Relaxed structures: P63mc CdBr2(0001) [4H polytype] on P-3m1 La2O2Se(0001)

7 cells of CdBr2(0001) on 7 of La2O2Se(0001), with [5-1-40] along [5-4-10]; the film is strained by +2.1% and +2.1% in the plane and −1.5% along its normal. The learned potential PET-MAD placed the film on the substrate, for up to three pairs of terminations. DFT then relaxed up to 6 Å on each side of the interface, with the rest of the substrate held and the rest of the film rigid, and the same atoms of each slab alone.

The interface (56 Br, 28 Cd, 42 La, 42 O and 21 Se atoms), relaxed in r2SCAN+rVV10:
189
Lattice="-2.037 10.5846 0 -8.148 -7.0564 0 0 0 57.6" pbc="T T F"
O -8.15 -4.706 6.762
O -6.113 -1.178 6.762
O -2.039 -1.178 6.762
O -8.15 2.351 6.762
O -4.076 2.351 6.762
O -6.113 5.879 6.762
O -2.039 5.879 6.762
La -8.151 -2.352 7.306
La -4.077 -2.352 7.306
La -6.114 1.176 7.306
La -2.04 1.176 7.306
La -8.151 4.704 7.306
La -4.077 4.704 7.306
La -2.04 8.232 7.306
Se -6.112 -3.525 9.386
Se -8.149 0.003 9.386
Se -4.075 0.003 9.386
Se -0.001 0.003 9.386
Se -6.112 3.531 9.386
Se -2.038 3.531 9.386
Se -4.075 7.059 9.386
La -8.148 -4.704 11.46
La -6.111 -1.176 11.46
La -2.037 -1.176 11.46
La -8.148 2.352 11.46
La -4.074 2.352 11.46
La -6.111 5.88 11.46
La -2.037 5.88 11.46
O -8.148 -2.352 12.09
O -4.074 -2.352 12.09
O -6.111 1.176 12.09
O -2.037 1.176 12.09
O -8.148 4.704 12.09
O -4.074 4.704 12.09
O -2.037 8.232 12.09
O -8.148 -4.704 13.86
O -6.111 -1.176 13.86
O -2.037 -1.176 13.86
O -8.148 2.352 13.86
O -4.074 2.352 13.86
O -6.111 5.88 13.86
O -2.037 5.88 13.86
La -8.148 -2.352 14.49
La -4.074 -2.352 14.49
La -6.111 1.176 14.49
La -2.037 1.176 14.49
La -8.148 4.704 14.49
La -4.074 4.704 14.49
La -2.037 8.232 14.49
Se -6.111 -3.528 16.551
Se -8.148 0 16.551
Se -4.074 0 16.551
Se 0 0 16.551
Se -6.111 3.528 16.551
Se -2.037 3.528 16.551
Se -4.074 7.056 16.551
La -8.148 -4.704 18.612
La -6.111 -1.176 18.612
La -2.037 -1.176 18.612
La -8.148 2.352 18.612
La -4.074 2.352 18.612
La -6.111 5.88 18.612
La -2.037 5.88 18.612
O -8.148 -2.352 19.243
O -4.074 -2.352 19.243
O -6.111 1.176 19.243
O -2.037 1.176 19.243
O -8.148 4.704 19.243
O -4.074 4.704 19.243
O -2.037 8.232 19.243
O -8.148 -4.704 21.013
O -6.111 -1.176 21.013
O -2.037 -1.176 21.013
O -8.148 2.352 21.013
O -4.074 2.352 21.013
O -6.111 5.88 21.013
O -2.037 5.88 21.013
La -8.147 -2.353 21.642
La -4.075 -2.353 21.642
La -6.111 1.176 21.641
La -2.037 1.176 21.641
La -8.147 4.705 21.642
La -4.074 4.705 21.641
La -2.037 8.233 21.642
Se -8.146 -7.051 23.701
Se -6.112 -3.529 23.707
Se -8.145 -0.005 23.7
Se -4.073 0.001 23.704
Se -6.107 3.527 23.703
Se -2.041 3.525 23.702
Se -4.079 7.06 23.701
La -2.042 -1.167 25.749
La -8.14 2.355 25.743
La -2.042 5.876 25.738
La -8.152 -4.708 25.766
La -6.109 -1.178 25.763
La -4.071 2.351 25.756
La -6.111 5.881 25.769
O -8.188 -2.374 26.299
O -4.076 -2.328 26.315
O -6.092 1.147 26.297
O -2.036 1.187 26.309
O -8.124 4.692 26.313
O -4.087 4.713 26.302
O -2.026 8.252 26.262
Br -7.785 -5.677 29.27
Br -7.122 -1.586 29.295
Br -3.378 -0.13 29.26
Br -6.602 2.425 29.288
Br -2.755 3.89 29.276
Br -5.974 6.4 29.273
Br -2.221 7.905 29.378
Cd -8.611 -3.497 30.794
Cd -4.823 -1.961 30.775
Cd -1.072 -0.463 30.845
Cd -4.237 2.062 30.802
Cd -7.455 4.58 30.769
Cd -8.02 0.558 30.869
Cd -3.656 6.067 30.853
Br -6.28 -3.828 32.294
Br -5.681 0.24 32.34
Br -1.931 1.712 32.347
Br -8.911 2.758 32.344
Br -5.108 4.235 32.33
Br -4.581 8.271 32.343
Br -1.307 5.718 32.357
Br -7.738 -5.67 35.449
Br -7.156 -1.637 35.449
Br -3.373 -0.125 35.449
Br -6.574 2.395 35.449
Br -2.791 3.907 35.449
Br -5.992 6.427 35.449
Br -2.209 7.939 35.449
Cd -6.283 -3.82 36.98
Cd -5.701 0.212 36.98
Cd -1.918 1.724 36.98
Cd -8.902 2.732 36.98
Cd -5.119 4.245 36.98
Cd -1.336 5.757 36.98
Cd -4.537 8.277 36.98
Br -8.611 -3.483 38.515
Br -4.828 -1.971 38.515
Br -1.045 -0.459 38.515
Br -8.029 0.549 38.515
Br -4.246 2.061 38.515
Br -7.447 4.581 38.515
Br -3.664 6.093 38.515
Br -7.737 -5.669 41.658
Br -7.155 -1.636 41.658
Br -3.373 -0.124 41.658
Br -6.574 2.396 41.658
Br -2.791 3.908 41.658
Br -5.992 6.428 41.658
Br -2.208 7.94 41.658
Cd -8.61 -3.486 43.191
Cd -4.827 -1.974 43.191
Cd -1.044 -0.462 43.191
Cd -8.028 0.546 43.191
Cd -4.245 2.058 43.191
Cd -7.446 4.579 43.191
Cd -3.663 6.091 43.191
Br -6.283 -3.821 44.723
Br -5.701 0.211 44.723
Br -1.918 1.723 44.723
Br -8.902 2.731 44.723
Br -5.119 4.243 44.723
Br -1.336 5.755 44.723
Br -4.537 8.275 44.723
Br -7.737 -5.671 47.848
Br -7.155 -1.639 47.848
Br -3.372 -0.127 47.848
Br -6.573 2.393 47.848
Br -2.79 3.905 47.848
Br -5.991 6.425 47.848
Br -2.208 7.937 47.848
Cd -6.282 -3.822 49.37
Cd -5.7 0.21 49.37
Cd -1.917 1.722 49.37
Cd -8.901 2.73 49.37
Cd -5.118 4.242 49.37
Cd -1.335 5.754 49.37
Cd -4.536 8.275 49.37
Br -8.611 -3.485 50.889
Br -4.828 -1.973 50.889
Br -1.045 -0.461 50.889
Br -8.029 0.547 50.889
Br -4.246 2.059 50.889
Br -7.447 4.579 50.889
Br -3.664 6.091 50.889

The strained slab of P63mc CdBr2(0001) [4H polytype] alone (56 Br and 28 Cd atoms), relaxed in r2SCAN+rVV10:
84
Lattice="-2.037 10.5846 0 -8.148 -7.0564 0 0 0 35.84" pbc="T T F"
Br -7.742 -5.664 7.114
Br -7.159 -1.63 7.116
Br -3.375 -0.117 7.116
Br -6.574 2.399 7.114
Br -2.796 3.912 7.116
Br -5.995 6.431 7.113
Br -2.212 7.945 7.119
Cd -8.613 -3.479 8.638
Cd -4.827 -1.968 8.638
Cd -1.046 -0.455 8.642
Cd -8.029 0.555 8.642
Cd -4.247 2.065 8.642
Cd -7.447 4.583 8.638
Cd -3.665 6.097 8.642
Br -6.284 -3.819 10.158
Br -5.701 0.214 10.16
Br -1.92 1.726 10.162
Br -8.904 2.734 10.163
Br -5.12 4.246 10.162
Br -1.336 5.759 10.162
Br -4.537 8.279 10.162
Br -7.735 -5.666 13.287
Br -7.153 -1.634 13.287
Br -3.37 -0.121 13.287
Br -6.571 2.399 13.287
Br -2.788 3.911 13.287
Br -5.989 6.431 13.287
Br -2.206 7.943 13.287
Cd -6.28 -3.816 14.817
Cd -5.698 0.216 14.817
Cd -1.915 1.728 14.817
Cd -8.899 2.736 14.817
Cd -5.116 4.248 14.817
Cd -1.333 5.76 14.817
Cd -4.534 8.281 14.817
Br -8.609 -3.479 16.352
Br -4.826 -1.967 16.352
Br -1.043 -0.455 16.352
Br -8.027 0.553 16.352
Br -4.244 2.065 16.352
Br -7.445 4.585 16.352
Br -3.662 6.097 16.352
Br -7.735 -5.665 19.495
Br -7.153 -1.633 19.495
Br -3.37 -0.12 19.495
Br -6.571 2.4 19.495
Br -2.788 3.912 19.495
Br -5.989 6.432 19.495
Br -2.206 7.944 19.495
Cd -8.608 -3.482 21.028
Cd -4.825 -1.97 21.028
Cd -1.042 -0.458 21.028
Cd -8.026 0.55 21.028
Cd -4.243 2.062 21.028
Cd -7.444 4.582 21.028
Cd -3.661 6.095 21.028
Br -6.281 -3.817 22.56
Br -5.699 0.215 22.56
Br -1.916 1.727 22.56
Br -8.9 2.735 22.56
Br -5.117 4.247 22.56
Br -1.334 5.759 22.56
Br -4.535 8.279 22.56
Br -7.734 -5.667 25.685
Br -7.152 -1.635 25.685
Br -3.369 -0.123 25.685
Br -6.57 2.397 25.685
Br -2.787 3.909 25.685
Br -5.988 6.429 25.685
Br -2.205 7.941 25.685
Cd -6.279 -3.818 27.207
Cd -5.697 0.214 27.207
Cd -1.914 1.726 27.207
Cd -8.898 2.734 27.207
Cd -5.115 4.246 27.207
Cd -1.332 5.758 27.207
Cd -4.533 8.279 27.207
Br -8.609 -3.481 28.727
Br -4.826 -1.969 28.727
Br -1.043 -0.457 28.727
Br -8.027 0.551 28.727
Br -4.244 2.063 28.727
Br -7.445 4.583 28.727
Br -3.662 6.095 28.727
